Relaxed crystal structures

K2Cr2AsS3 (R-3m), relaxed in r2SCAN:
{"group": "R-3m", "cell": {"a": 7.311, "c": 21.846}, "sites": [["Cr", "3a", 0, 0, 0], ["Cr", "9e", 0.5, 0, 0], ["K", "3b", 0, 0, 0.5], ["K", "9d", 0.5, 0, 0.5], ["As", "6c", 0, 0, 0.2711], ["S", "18h", 0.5003, 0.4997, 0.275]]}

AgCr2As2S4 (P3m1), relaxed in r2SCAN:
{"group": "P3m1", "cell": {"a": 3.543, "c": 15.764}, "sites": [["Ag", "1b", "1/3", "2/3", 0.9794], ["S", "1b", "1/3", "2/3", 0.1321], ["Cr", "1c", "2/3", "1/3", 0.2137], ["S", "1a", 0, 0, 0.2931], ["As", "1b", "1/3", "2/3", 0.4529], ["As", "1c", "2/3", "1/3", 0.5386], ["S", "1a", 0, 0, 0.7041], ["Cr", "1b", "1/3", "2/3", 0.7814], ["S", "1c", "2/3", "1/3", 0.8682]]}

AgCr2As2S4 (P-3m1), relaxed in r2SCAN:
{"group": "P-3m1", "cell": {"a": 3.545, "c": 15.408}, "sites": [["Ag", "1a", 0, 0, 0], ["S", "2d", "1/3", "2/3", 0.1206], ["Cr", "2d", "2/3", "1/3", 0.2094], ["S", "2c", 0, 0, 0.2885], ["As", "2d", "1/3", "2/3", 0.4562]]}

AgCr2As2S4 (R-3m), relaxed in r2SCAN:
{"group": "R-3m", "cell": {"a": 3.539, "c": 48.731}, "sites": [["Ag", "3a", 0, 0, 0], ["S", "6c", 0, 0, 0.0484], ["Cr", "6c", 0, 0, 0.2584], ["S", "6c", 0, 0, 0.4338], ["As", "6c", 0, 0, 0.1528]]}

CuCr2As2S4 (P3m1), relaxed in r2SCAN:
{"group": "P3m1", "cell": {"a": 3.534, "c": 15.332}, "sites": [["Cu", "1b", "1/3", "2/3", 0.9706], ["S", "1b", "1/3", "2/3", 0.1129], ["Cr", "1c", "2/3", "1/3", 0.1965], ["S", "1a", 0, 0, 0.2789], ["As", "1b", "1/3", "2/3", 0.4454], ["As", "1c", "2/3", "1/3", 0.5338], ["S", "1a", 0, 0, 0.7198], ["Cr", "1b", "1/3", "2/3", 0.7979], ["S", "1c", "2/3", "1/3", 0.8954]]}
